Relaxed structures from a DFT study of interstitial O in a stack of monoclinic HfO2(010) between TiN(001) electrodes

They can include metastable forms and reference structures, such as a clean host or a free molecule. Learned potentials proposed many of the starting structures, and made any amorphous part.

A periodic cell (Hf56N60O113Ti60), relaxed in r2SCAN:
289
Lattice="10.59 0 0 3.6134 10.0883 0 0.1023 0.1834 29.9502" pbc="T T T"
Ti 3.293 1.371 0.031
Ti 8.026 4.884 0.029
N 5.957 5.289 0.022
Ti 3.891 5.79 0.002
N 12.418 6.143 0.026
Ti 6.278 7.394 0.026
Ti 8.649 9.085 0.016
N 6.576 9.464 0.021
N 9.413 0.231 0.066
Ti 7.373 0.646 0.055
N 5.307 1.074 0.071
Ti 9.7 2.346 0.076
Ti 5.704 3.163 0.061
Ti 1.479 4.101 0.07
N 10.709 8.651 0.069
Ti 4.477 9.823 0.071
Ti 12.695 8.237 0.165
N 7.377 0.667 2.141
N 3.266 1.494 2.09
Ti 1.21 1.914 2.096
N 9.745 2.357 2.12
Ti 7.695 2.78 2.126
N 5.638 3.185 2.112
Ti 3.581 3.616 2.072
N 1.523 4.02 2.114
Ti 10.065 4.466 2.114
N 8.005 4.874 2.106
Ti 5.952 5.293 2.113
N 3.895 5.704 2.099
Ti 12.42 6.109 2.142
N 10.37 6.553 2.128
Ti 8.315 6.969 2.114
N 6.269 7.377 2.104
Ti 4.223 7.788 2.092
N 12.736 8.229 2.132
N 8.622 9.064 2.133
Ti 6.583 9.472 2.13
N 4.511 9.9 2.118
Ti 9.427 0.265 2.156
Ti 5.315 1.071 2.157
Ti 10.656 8.645 2.17
N 9.432 0.246 4.237
N 5.321 1.087 4.242
Ti 3.264 1.509 4.214
N 1.213 1.922 4.202
Ti 9.746 2.351 4.221
N 7.689 2.772 4.235
Ti 5.632 3.199 4.203
N 3.581 3.601 4.215
Ti 1.525 4.03 4.215
N 10.058 4.451 4.247
Ti 8.005 4.872 4.246
N 5.949 5.282 4.231
Ti 3.898 5.696 4.241
N 12.428 6.126 4.248
N 8.317 6.967 4.249
Ti 6.261 7.374 4.242
N 4.206 7.801 4.211
Ti 12.735 8.229 4.25
N 6.57 9.485 4.237
Ti 4.511 9.901 4.216
Ti 7.382 0.671 4.263
Ti 10.366 6.55 4.278
N 10.68 8.655 4.269
Ti 8.631 9.055 4.261
Ti 9.447 0.254 6.328
Ti 5.322 1.109 6.326
N 3.267 1.502 6.323
Ti 1.225 1.938 6.289
N 9.745 2.348 6.327
Ti 7.671 2.781 6.34
Ti 3.579 3.589 6.337
N 1.528 4.025 6.338
N 3.891 5.697 6.342
N 6.259 7.374 6.336
Ti 4.21 7.794 6.322
N 12.743 8.235 6.338
N 4.517 9.907 6.316
N 7.383 0.676 6.367
N 5.626 3.188 6.383
Ti 10.059 4.446 6.395
N 7.996 4.864 6.358
Ti 5.94 5.265 6.353
Ti 12.425 6.123 6.369
N 10.375 6.55 6.359
Ti 8.324 6.959 6.398
Ti 10.671 8.656 6.396
N 8.628 9.08 6.354
Ti 6.575 9.483 6.357
Ti 7.392 0.794 8.422
Ti 3.249 1.521 8.392
N 1.223 1.929 8.363
Ti 9.796 2.284 8.381
Ti 1.551 3.981 8.392
Ti 7.926 4.765 8.412
Ti 3.901 5.689 8.404
Ti 10.42 6.534 8.386
Ti 6.187 7.353 8.382
N 4.208 7.803 8.402
Ti 12.823 8.286 8.376
Ti 8.613 9.177 8.374
Ti 4.51 9.926 8.37
N 9.462 0.252 8.481
N 5.326 1.095 8.457
N 7.671 2.776 8.457
N 3.544 3.583 8.469
N 8.346 6.963 8.544
N 6.57 9.461 8.535
Ti 5.571 3.146 8.61
N 10.051 4.437 8.582
N 5.933 5.266 8.564
N 12.438 6.162 8.556
N 10.668 8.684 8.555
O 3.189 1.339 10.443
O 7.714 0.644 10.547
O 9.932 2.256 10.479
O 3.846 5.633 10.503
O 6.38 7.322 10.497
O 4.51 9.889 10.456
O 5.235 3.342 10.622
O 12.1 4.243 10.596
O 7.981 4.926 10.588
O 12.651 8.349 10.561
O 10.443 6.576 10.683
Hf 8.336 6.907 10.687
O 8.581 8.991 10.718
Hf 10.648 8.954 10.706
Hf 10.007 4.158 10.764
Hf 6.42 9.499 10.752
Hf 12.624 6.306 10.863
Hf 9.702 0.336 11.153
Hf 5.72 5.237 11.253
Hf 3.223 3.069 11.359
O 5.297 6.666 12.611
O 1.688 2.727 12.72
O 9.706 4.203 12.797
O 4.136 4.287 12.822
O 8.529 6.816 12.845
O 11.008 9.002 12.783
O 6.287 9.343 12.82
O 9.337 1.389 12.919
O 4.165 1.735 12.872
O 6.768 4.277 12.868
O 12.573 6.156 12.858
O 3.347 9.101 12.853
Hf 5.449 3.029 13.849
Hf 4.816 8.059 13.784
Hf 10.731 2.727 13.854
Hf 9.908 7.826 13.978
Hf 8.242 5.03 14.106
Hf 3.748 0.289 14.233
Hf 2.888 5.164 14.3
Hf 12.705 9.955 14.279
O 5.604 1.163 14.793
O 9.98 6.123 14.928
O 10.781 1.03 14.973
O 4.479 6.26 15.007
O 8.584 8.845 15.111
O 1.505 3.801 15.249
O 6.84 3.789 15.319
O 4.214 3.713 15.387
O 9.439 3.717 15.359
O 11.246 8.744 15.37
O 5.982 8.875 15.353
O 3.323 8.721 15.47
O 7.294 6.26 15.574
O 8.201 1.132 15.712
O 2.851 1.238 15.704
O 12.568 6.211 15.808
Hf 6.451 0.163 16.353
Hf 10.885 5.118 16.436
Hf 5.59 5.202 16.361
Hf 4.725 10.162 16.477
Hf 8.164 2.883 16.812
Hf 7.315 7.917 16.789
Hf 2.882 2.911 16.883
Hf 12.61 7.912 16.914
O 6.37 1.927 17.343
O 1.15 1.848 17.526
O 5.622 6.908 17.497
O 10.865 6.86 17.552
O 8.736 9.265 17.706
O 4.32 4.293 17.877
O 9.593 4.262 17.89
O 3.45 9.338 17.946
O 1.666 4.279 17.958
O 6.944 4.299 17.961
O 6.123 9.339 17.981
O 11.37 9.337 17.987
O 8.225 6.872 18.315
O 3.825 1.847 18.353
O 9.013 1.841 18.363
O 2.956 6.883 18.376
Hf 5.559 2.933 18.975
Hf 10.791 2.887 19.021
Hf 4.691 7.931 19.03
Hf 9.942 7.949 18.987
Hf 8.232 5.127 19.443
Hf 7.384 10.19 19.429
O 6.005 0.859 19.543
Hf 2.947 5.146 19.457
Hf 12.645 10.196 19.462
O 10.749 1.165 20.1
O 4.697 6.199 20.095
O 9.957 6.216 20.115
O 6.816 3.727 20.471
O 1.501 3.766 20.454
O 5.961 8.811 20.467
O 8.602 8.845 20.539
O 11.265 8.766 20.513
O 9.449 3.748 20.565
O 4.155 3.803 20.563
O 3.316 8.802 20.564
O 5.198 1.414 20.653
O 2.749 1.179 20.828
O 7.301 6.197 20.894
O 8.189 1.136 21.034
O 12.648 6.193 20.954
Hf 1.094 0.15 21.58
Hf 5.605 5.138 21.6
Hf 10.883 5.148 21.572
Hf 10.11 10.168 21.681
Hf 2.883 2.842 22.027
Hf 7.312 7.913 21.997
Hf 12.642 7.924 22.031
Hf 8.242 2.85 22.149
O 1.162 1.86 22.699
O 5.575 6.886 22.7
O 10.932 6.83 22.753
O 6.56 1.755 22.94
O 9.615 4.343 23.04
O 6.942 4.247 23.1
O 1.757 4.254 23.092
O 4.327 4.273 23.108
O 6.127 9.342 23.063
O 8.744 9.319 23.099
O 11.412 9.29 23.133
O 3.44 9.392 23.065
O 8.245 6.851 23.438
O 3.778 1.805 23.542
O 9.301 1.829 23.575
O 2.957 6.956 23.597
Hf 10.899 3.05 24.224
Hf 9.94 7.881 24.187
Hf 4.712 8.107 24.166
Hf 5.474 2.89 24.268
Hf 3.009 5.202 24.547
Hf 8.169 5.144 24.604
Hf 7.347 10.067 24.626
Hf 12.621 10.104 24.671
O 5.178 1.248 25.539
O 11.863 4.801 25.462
O 4.736 6.553 25.53
O 0.943 1.847 25.645
O 9.375 3.774 25.636
O 6.797 3.91 25.61
O 9.617 6.341 25.589
O 8.554 8.711 25.601
O 11.144 8.879 25.576
O 5.866 9.064 25.61
O 4.135 3.95 25.723
O 3.299 8.864 25.701
O 7.979 1.343 25.784
Hf 9.994 10.151 26.629
Hf 6.031 5.427 26.92
Hf 10.526 4.856 27.053
Hf 7.912 2.857 27.231
Hf 8.492 7.266 27.247
Hf 4.558 8.117 27.234
Hf 1.167 1.819 27.635
O 8.127 5.06 27.737
O 3.19 1.808 27.813
Hf 3.719 3.735 27.777
O 6.433 7.357 27.756
O 9.88 2.791 27.888
O 5.835 3.509 27.892
O 1.644 4.03 27.883
O 4.119 5.918 27.851
O 10.386 6.647 27.932
O 4.504 9.981 27.938
O 8.905 9.154 27.99
O 7.322 1.074 28.065
N 4.28 7.987 29.755
N 1.287 2.059 29.896
N 7.807 2.97 29.898
N 3.688 3.785 29.894
N 10.165 4.648 29.944
Ti 10.498 6.748 29.946
N 8.418 7.15 29.874

A periodic cell (Hf56N60O113Ti60), relaxed in r2SCAN:
289
Lattice="10.59 0 0 3.6134 10.0883 0 0.1023 0.1834 29.9502" pbc="T T T"
Ti 7.354 0.659 0.047
Ti 3.269 1.383 0.021
N 10.04 4.473 0.003
Ti 8.004 4.892 0.019
N 5.936 5.301 0.023
N 12.396 6.153 0.027
Ti 6.26 7.401 0.021
Ti 8.626 9.095 -0.002
N 6.554 9.475 0.017
N 9.39 0.24 0.066
N 5.284 1.084 0.065
Ti 9.678 2.36 0.071
Ti 5.682 3.174 0.053
Ti 12.048 4.109 0.064
N 10.686 8.661 0.07
Ti 4.452 9.832 0.067
Ti 12.671 8.246 0.168
N 7.348 0.677 2.138
N 3.238 1.505 2.084
Ti 1.183 1.924 2.094
N 9.717 2.366 2.12
Ti 7.668 2.789 2.128
N 5.61 3.195 2.104
Ti 3.553 3.628 2.071
N 1.496 4.03 2.113
Ti 10.038 4.475 2.116
N 7.978 4.882 2.103
Ti 5.923 5.302 2.109
N 3.867 5.715 2.095
Ti 12.393 6.119 2.144
N 10.343 6.561 2.127
Ti 8.288 6.977 2.117
N 6.241 7.386 2.1
Ti 4.196 7.798 2.099
N 12.708 8.238 2.134
N 8.594 9.075 2.12
Ti 6.554 9.481 2.127
N 4.483 9.909 2.115
Ti 9.399 0.276 2.154
Ti 5.287 1.081 2.151
Ti 10.628 8.654 2.171
N 9.396 0.255 4.236
N 5.287 1.094 4.237
Ti 3.231 1.518 4.214
N 1.178 1.932 4.201
Ti 9.712 2.361 4.224
N 7.655 2.779 4.237
Ti 5.598 3.206 4.194
N 3.547 3.611 4.212
Ti 1.49 4.041 4.218
N 10.025 4.46 4.249
Ti 7.973 4.875 4.247
N 5.915 5.289 4.228
Ti 3.863 5.706 4.243
N 12.394 6.136 4.25
N 8.283 6.974 4.242
Ti 6.225 7.382 4.239
N 4.17 7.81 4.215
Ti 12.701 8.237 4.247
N 6.535 9.492 4.227
Ti 4.478 9.909 4.215
Ti 7.346 0.683 4.261
Ti 10.334 6.555 4.279
N 10.646 8.664 4.261
Ti 8.594 9.066 4.254
Ti 9.404 0.263 6.327
Ti 5.281 1.123 6.319
N 3.227 1.51 6.323
Ti 1.184 1.947 6.293
N 9.703 2.356 6.334
Ti 7.629 2.785 6.341
Ti 3.543 3.6 6.335
N 1.49 4.037 6.348
Ti 5.901 5.267 6.349
N 3.851 5.707 6.349
N 6.218 7.378 6.335
Ti 4.166 7.803 6.325
N 12.697 8.245 6.347
N 8.585 9.084 6.345
Ti 6.53 9.488 6.336
N 4.476 9.915 6.315
N 7.34 0.682 6.378
N 5.587 3.193 6.376
Ti 10.019 4.448 6.396
N 7.959 4.868 6.362
Ti 12.387 6.136 6.37
N 10.335 6.559 6.37
Ti 8.281 6.957 6.374
Ti 10.63 8.671 6.369
N 5.282 1.096 8.437
Ti 3.21 1.526 8.394
N 1.179 1.938 8.366
Ti 9.746 2.278 8.395
Ti 1.508 3.995 8.409
Ti 7.896 4.788 8.419
Ti 3.863 5.707 8.422
Ti 10.355 6.605 8.399
Ti 6.176 7.355 8.386
N 4.159 7.815 8.395
Ti 12.724 8.314 8.406
Ti 8.595 9.137 8.373
Ti 4.453 9.926 8.369
N 9.406 0.262 8.479
Ti 7.335 0.754 8.452
N 7.624 2.774 8.452
N 3.507 3.592 8.457
N 5.894 5.267 8.537
N 12.387 6.18 8.549
N 8.299 6.948 8.519
N 6.517 9.469 8.496
N 10.011 4.442 8.586
N 10.615 8.695 8.556
Ti 5.533 3.158 8.661
O 3.177 1.336 10.433
O 8.491 8.954 10.439
O 4.467 9.9 10.419
O 9.867 2.229 10.472
O 3.814 5.688 10.498
O 6.352 7.319 10.482
O 12.53 8.396 10.548
O 7.623 0.656 10.602
O 5.213 3.341 10.582
O 12.056 4.27 10.582
O 7.962 4.945 10.563
O 10.385 6.667 10.693
Hf 9.977 4.121 10.794
Hf 8.302 6.906 10.833
Hf 6.375 9.5 10.756
Hf 12.571 6.355 10.88
Hf 10.465 9.085 11.096
Hf 9.667 0.278 11.203
Hf 5.672 5.234 11.31
Hf 3.194 3.045 11.419
O 5.354 6.661 12.642
O 1.658 2.71 12.678
O 9.711 4.178 12.797
O 4.163 4.305 12.792
O 12.592 6.114 12.839
O 3.471 9.149 12.84
O 9.052 9.323 12.818
O 6.24 9.367 12.77
O 9.345 1.384 12.936
O 4.174 1.777 12.893
O 6.774 4.254 12.885
O 8.529 6.704 12.863
O 11.469 8.891 12.882
Hf 4.864 8.073 13.809
Hf 10.74 2.715 13.875
Hf 5.477 3.013 13.891
Hf 9.967 7.949 13.992
Hf 3.98 0.132 14.087
Hf 8.266 5.04 14.145
Hf 2.927 5.175 14.309
Hf 12.766 9.939 14.303
O 5.677 1.204 14.875
O 10.844 1.029 14.973
O 9.939 6.158 14.95
O 4.509 6.259 15.021
O 1.536 3.812 15.218
O 6.096 8.829 15.307
O 4.238 3.734 15.376
O 9.479 3.707 15.37
O 6.864 3.765 15.367
O 8.707 8.82 15.375
O 11.304 8.768 15.414
O 3.408 8.702 15.458
O 7.309 6.249 15.604
O 8.25 1.132 15.744
O 2.969 1.18 15.662
O 12.583 6.236 15.775
Hf 6.502 0.154 16.416
Hf 10.907 5.146 16.401
Hf 5.626 5.207 16.38
Hf 4.856 10.157 16.425
Hf 2.93 2.849 16.826
Hf 8.211 2.879 16.836
Hf 7.392 7.922 16.826
Hf 12.676 7.916 16.916
O 1.206 1.829 17.488
O 6.485 1.844 17.535
O 5.67 6.896 17.522
O 10.931 6.861 17.565
O 1.706 4.263 17.939
O 4.353 4.286 17.879
O 9.64 4.271 17.886
O 3.532 9.327 17.926
O 8.818 9.324 17.886
O 6.992 4.295 17.976
O 6.193 9.318 17.96
O 11.457 9.326 18.009
O 3.841 1.845 18.337
O 8.298 6.865 18.319
O 9.123 1.841 18.357
O 3.005 6.868 18.371
Hf 5.581 2.921 19.003
Hf 10.871 2.894 18.979
Hf 4.741 7.929 19.015
Hf 10.017 7.935 19.005
Hf 2.996 5.122 19.429
Hf 8.281 5.121 19.436
Hf 7.457 10.192 19.424
Hf 12.734 10.203 19.443
O 5.572 1.174 20.121
O 10.869 1.163 20.076
O 4.728 6.184 20.098
O 10 6.205 20.13
O 6.87 3.739 20.49
O 1.571 3.754 20.455
O 6.003 8.816 20.461
O 11.292 8.798 20.51
O 9.509 3.736 20.555
O 4.222 3.756 20.575
O 3.361 8.807 20.563
O 8.656 8.814 20.567
O 2.929 1.147 20.924
O 7.336 6.201 20.89
O 12.681 6.198 20.937
O 8.213 1.146 20.976
Hf 1.16 0.155 21.573
Hf 5.645 5.143 21.59
Hf 10.934 5.143 21.563
Hf 10.077 10.216 21.608
Hf 2.931 2.852 22.032
Hf 7.348 7.919 21.983
Hf 12.659 7.94 22.006
Hf 8.257 2.864 22.089
O 1.185 1.871 22.681
O 5.608 6.885 22.702
O 6.496 1.798 22.831
O 10.967 6.83 22.752
O 9.636 4.351 23.031
O 3.478 9.408 23.05
O 6.97 4.249 23.105
O 1.777 4.259 23.098
O 4.35 4.285 23.108
O 6.156 9.34 23.073
O 11.437 9.303 23.125
O 8.764 9.352 23.102
O 8.281 6.866 23.431
O 9.298 1.836 23.547
O 3.764 1.838 23.61
O 2.985 6.968 23.581
Hf 4.734 8.109 24.137
Hf 10.904 3.045 24.192
Hf 9.972 7.907 24.158
Hf 5.494 2.899 24.256
Hf 3.021 5.216 24.53
Hf 8.191 5.153 24.58
Hf 7.37 10.077 24.62
Hf 12.635 10.113 24.637
O 5.217 1.254 25.533
O 11.882 4.814 25.464
O 4.75 6.568 25.525
O 0.92 1.85 25.641
O 9.382 3.782 25.627
O 6.807 3.925 25.605
O 9.632 6.351 25.583
O 8.577 8.718 25.598
O 11.169 8.883 25.574
O 5.877 9.069 25.616
O 4.153 3.977 25.727
O 3.311 8.869 25.68
O 7.984 1.351 25.766
Hf 10.014 10.147 26.621
Hf 6.024 5.435 26.904
Hf 10.53 4.875 27.022
Hf 7.91 2.867 27.203
Hf 8.487 7.273 27.221
Hf 4.575 8.149 27.181
Hf 1.147 1.832 27.621
O 8.115 5.069 27.738
O 3.172 1.824 27.811
Hf 3.708 3.753 27.76
O 6.431 7.362 27.756
O 9.866 2.803 27.89
O 5.823 3.521 27.894
O 1.629 4.039 27.888
O 4.109 5.933 27.852
O 10.372 6.654 27.936
O 4.481 9.993 27.939
O 8.898 9.162 27.987
O 7.324 1.09 28.061
N 4.259 7.998 29.779
N 1.265 2.069 29.897
N 7.785 2.979 29.908
N 3.669 3.797 29.888
Ti 3.971 5.989 29.94
Ti 10.472 6.755 29.94
N 8.397 7.159 29.881

A periodic cell (Hf56N60O112Ti60), relaxed in r2SCAN:
288
Lattice="10.59 0 0 3.6134 10.0883 0 0.1023 0.1834 29.9502" pbc="T T T"
Ti 7.353 0.659 0.047
Ti 3.269 1.384 0.019
N 10.04 4.474 0.003
Ti 8.003 4.893 0.019
N 5.935 5.301 0.022
N 12.395 6.153 0.026
Ti 6.259 7.401 0.021
Ti 8.625 9.095 -0.003
N 6.554 9.476 0.017
N 9.389 0.241 0.066
N 5.283 1.085 0.065
Ti 9.678 2.36 0.071
Ti 5.681 3.175 0.052
Ti 12.047 4.109 0.064
N 10.686 8.662 0.07
Ti 4.451 9.833 0.066
Ti 12.671 8.247 0.167
N 7.347 0.677 2.138
N 3.237 1.505 2.083
Ti 1.183 1.924 2.094
N 9.717 2.366 2.12
Ti 7.668 2.79 2.128
N 5.61 3.196 2.104
Ti 3.553 3.628 2.07
N 1.495 4.03 2.112
Ti 10.038 4.475 2.115
N 7.978 4.883 2.103
Ti 5.923 5.302 2.109
N 3.867 5.715 2.095
Ti 12.392 6.119 2.143
N 10.343 6.561 2.126
Ti 8.287 6.978 2.117
N 6.241 7.387 2.1
Ti 4.195 7.798 2.098
N 12.707 8.238 2.134
N 8.594 9.075 2.12
Ti 6.554 9.481 2.127
N 4.482 9.91 2.115
Ti 9.399 0.277 2.154
Ti 5.286 1.082 2.151
Ti 10.627 8.655 2.171
N 9.396 0.255 4.237
N 5.287 1.095 4.237
Ti 3.231 1.519 4.214
N 1.178 1.932 4.201
Ti 9.712 2.362 4.223
N 7.655 2.78 4.237
Ti 5.598 3.207 4.195
N 3.547 3.612 4.212
Ti 1.49 4.042 4.218
N 10.025 4.46 4.249
Ti 7.973 4.875 4.247
N 5.915 5.29 4.228
Ti 3.862 5.707 4.242
N 12.394 6.137 4.25
N 8.283 6.975 4.242
Ti 6.225 7.383 4.238
N 4.17 7.811 4.214
Ti 12.7 8.237 4.247
N 6.535 9.493 4.227
Ti 4.477 9.91 4.214
Ti 7.345 0.684 4.261
Ti 10.334 6.555 4.279
N 10.646 8.664 4.261
Ti 8.594 9.066 4.254
Ti 9.404 0.264 6.327
Ti 5.282 1.122 6.319
N 3.227 1.51 6.323
Ti 1.184 1.947 6.293
N 9.703 2.356 6.334
Ti 7.63 2.786 6.341
Ti 3.543 3.6 6.335
N 1.49 4.038 6.347
Ti 5.902 5.268 6.349
N 3.852 5.707 6.349
N 6.218 7.379 6.335
Ti 4.166 7.804 6.324
N 12.697 8.246 6.347
N 8.586 9.084 6.346
Ti 6.53 9.489 6.335
N 4.476 9.915 6.314
N 7.34 0.682 6.379
N 5.587 3.194 6.377
Ti 10.019 4.449 6.396
N 7.958 4.868 6.362
Ti 12.387 6.136 6.37
N 10.335 6.559 6.37
Ti 8.281 6.958 6.373
Ti 10.63 8.671 6.369
N 5.283 1.097 8.437
Ti 3.21 1.526 8.393
N 1.179 1.938 8.365
Ti 9.746 2.278 8.395
Ti 1.509 3.996 8.409
Ti 7.896 4.789 8.419
Ti 3.865 5.708 8.422
Ti 10.354 6.605 8.399
Ti 6.177 7.356 8.386
N 4.16 7.816 8.394
Ti 12.724 8.314 8.405
Ti 8.595 9.137 8.373
Ti 4.454 9.925 8.368
N 9.406 0.262 8.48
Ti 7.334 0.753 8.452
N 7.625 2.774 8.452
N 3.507 3.594 8.456
N 5.894 5.268 8.537
N 12.387 6.18 8.55
N 8.299 6.949 8.519
N 6.518 9.47 8.494
N 10.011 4.442 8.586
N 10.616 8.695 8.557
Ti 5.533 3.158 8.655
O 3.176 1.337 10.431
O 8.493 8.955 10.444
O 4.468 9.9 10.418
O 9.867 2.23 10.473
O 3.817 5.693 10.499
O 6.353 7.322 10.478
O 12.529 8.396 10.549
O 7.622 0.652 10.606
O 5.211 3.34 10.582
O 12.058 4.27 10.581
O 7.961 4.946 10.564
O 10.384 6.665 10.691
Hf 9.978 4.122 10.793
Hf 8.3 6.907 10.839
Hf 6.376 9.501 10.757
Hf 12.573 6.354 10.878
Hf 10.467 9.081 11.099
Hf 9.669 0.277 11.2
Hf 5.675 5.228 11.308
Hf 3.197 3.044 11.418
O 5.38 6.656 12.645
O 1.66 2.713 12.681
O 9.716 4.174 12.796
O 4.167 4.305 12.792
O 12.599 6.112 12.837
O 3.47 9.141 12.839
O 9.043 9.318 12.835
O 6.238 9.373 12.767
O 9.349 1.378 12.937
O 4.171 1.777 12.892
O 6.779 4.244 12.882
O 8.535 6.702 12.865
O 11.463 8.879 12.886
Hf 4.87 8.068 13.806
Hf 10.743 2.712 13.876
Hf 5.479 3.01 13.891
Hf 9.965 7.951 14.004
Hf 3.976 0.139 14.091
Hf 8.266 5.032 14.143
Hf 2.929 5.172 14.307
Hf 12.772 9.931 14.303
O 5.677 1.205 14.873
O 10.845 1.025 14.977
O 9.94 6.156 14.952
O 4.511 6.256 15.017
O 1.535 3.81 15.219
O 6.103 8.831 15.295
O 4.238 3.733 15.376
O 9.478 3.702 15.368
O 6.863 3.758 15.367
O 8.72 8.842 15.424
O 11.311 8.762 15.413
O 3.413 8.697 15.46
O 7.314 6.237 15.598
O 8.254 1.122 15.748
O 2.961 1.187 15.652
O 12.587 6.233 15.777
Hf 6.508 0.145 16.416
Hf 10.906 5.143 16.401
Hf 5.627 5.206 16.378
Hf 4.867 10.153 16.42
Hf 2.932 2.849 16.826
Hf 8.209 2.873 16.837
Hf 7.409 7.913 16.825
Hf 12.674 7.91 16.916
O 1.216 1.819 17.496
O 6.486 1.832 17.539
O 5.668 6.891 17.526
O 10.933 6.857 17.564
O 1.706 4.259 17.939
O 4.351 4.282 17.881
O 9.639 4.268 17.884
O 3.541 9.323 17.928
O 6.253 9.32 17.944
O 6.992 4.291 17.974
O 11.423 9.329 18.009
O 3.859 1.828 18.318
O 8.302 6.877 18.314
O 9.127 1.834 18.352
O 3.004 6.867 18.372
Hf 5.584 2.921 19
Hf 10.869 2.89 18.979
Hf 4.745 7.92 19.015
Hf 10.015 7.947 18.99
Hf 2.991 5.12 19.43
Hf 8.284 5.128 19.438
Hf 7.456 10.194 19.429
Hf 12.733 10.2 19.447
O 5.572 1.175 20.122
O 10.865 1.161 20.079
O 4.719 6.184 20.103
O 9.982 6.205 20.139
O 6.87 3.742 20.49
O 1.568 3.753 20.455
O 5.998 8.818 20.456
O 8.656 8.815 20.548
O 11.296 8.805 20.512
O 9.507 3.731 20.551
O 4.219 3.753 20.572
O 3.36 8.805 20.564
O 2.93 1.144 20.931
O 7.325 6.207 20.88
O 12.674 6.198 20.933
O 8.213 1.149 20.972
Hf 1.157 0.153 21.575
Hf 5.643 5.142 21.591
Hf 10.927 5.147 21.559
Hf 10.078 10.216 21.602
Hf 2.929 2.854 22.034
Hf 7.348 7.92 21.977
Hf 12.656 7.94 22.005
Hf 8.256 2.865 22.089
O 1.183 1.871 22.681
O 5.611 6.885 22.702
O 6.497 1.798 22.829
O 10.967 6.829 22.753
O 9.633 4.351 23.029
O 1.775 4.258 23.1
O 4.348 4.285 23.107
O 6.968 4.25 23.104
O 6.157 9.338 23.069
O 11.437 9.304 23.126
O 3.477 9.408 23.051
O 8.763 9.351 23.092
O 8.281 6.866 23.425
O 9.296 1.836 23.546
O 3.762 1.839 23.61
O 2.986 6.967 23.579
Hf 4.735 8.108 24.138
Hf 10.902 3.046 24.191
Hf 9.971 7.908 24.156
Hf 5.493 2.898 24.255
Hf 3.018 5.217 24.53
Hf 8.189 5.154 24.579
Hf 7.369 10.077 24.617
Hf 12.634 10.113 24.638
O 5.217 1.253 25.531
O 11.881 4.816 25.465
O 4.75 6.57 25.527
O 0.916 1.851 25.641
O 9.38 3.783 25.626
O 6.806 3.925 25.604
O 9.63 6.352 25.582
O 8.576 8.719 25.595
O 11.167 8.882 25.574
O 5.877 9.072 25.613
O 4.153 3.978 25.727
O 3.311 8.868 25.681
O 7.983 1.351 25.766
Hf 10.013 10.147 26.62
Hf 6.024 5.436 26.903
Hf 10.529 4.876 27.022
Hf 7.909 2.868 27.202
Hf 8.485 7.273 27.219
Hf 4.573 8.147 27.184
Hf 1.146 1.833 27.62
O 8.115 5.069 27.737
O 3.171 1.825 27.811
Hf 3.707 3.753 27.759
O 6.43 7.363 27.755
O 9.865 2.803 27.889
O 5.822 3.52 27.893
O 1.628 4.039 27.888
O 4.108 5.934 27.851
O 10.37 6.655 27.935
O 4.481 9.993 27.939
O 8.896 9.162 27.985
O 7.322 1.09 28.061
N 4.259 7.999 29.777
N 1.265 2.069 29.897
N 7.785 2.98 29.908
N 3.668 3.798 29.888
Ti 3.971 5.989 29.94
Ti 10.472 6.755 29.939
N 8.397 7.16 29.882
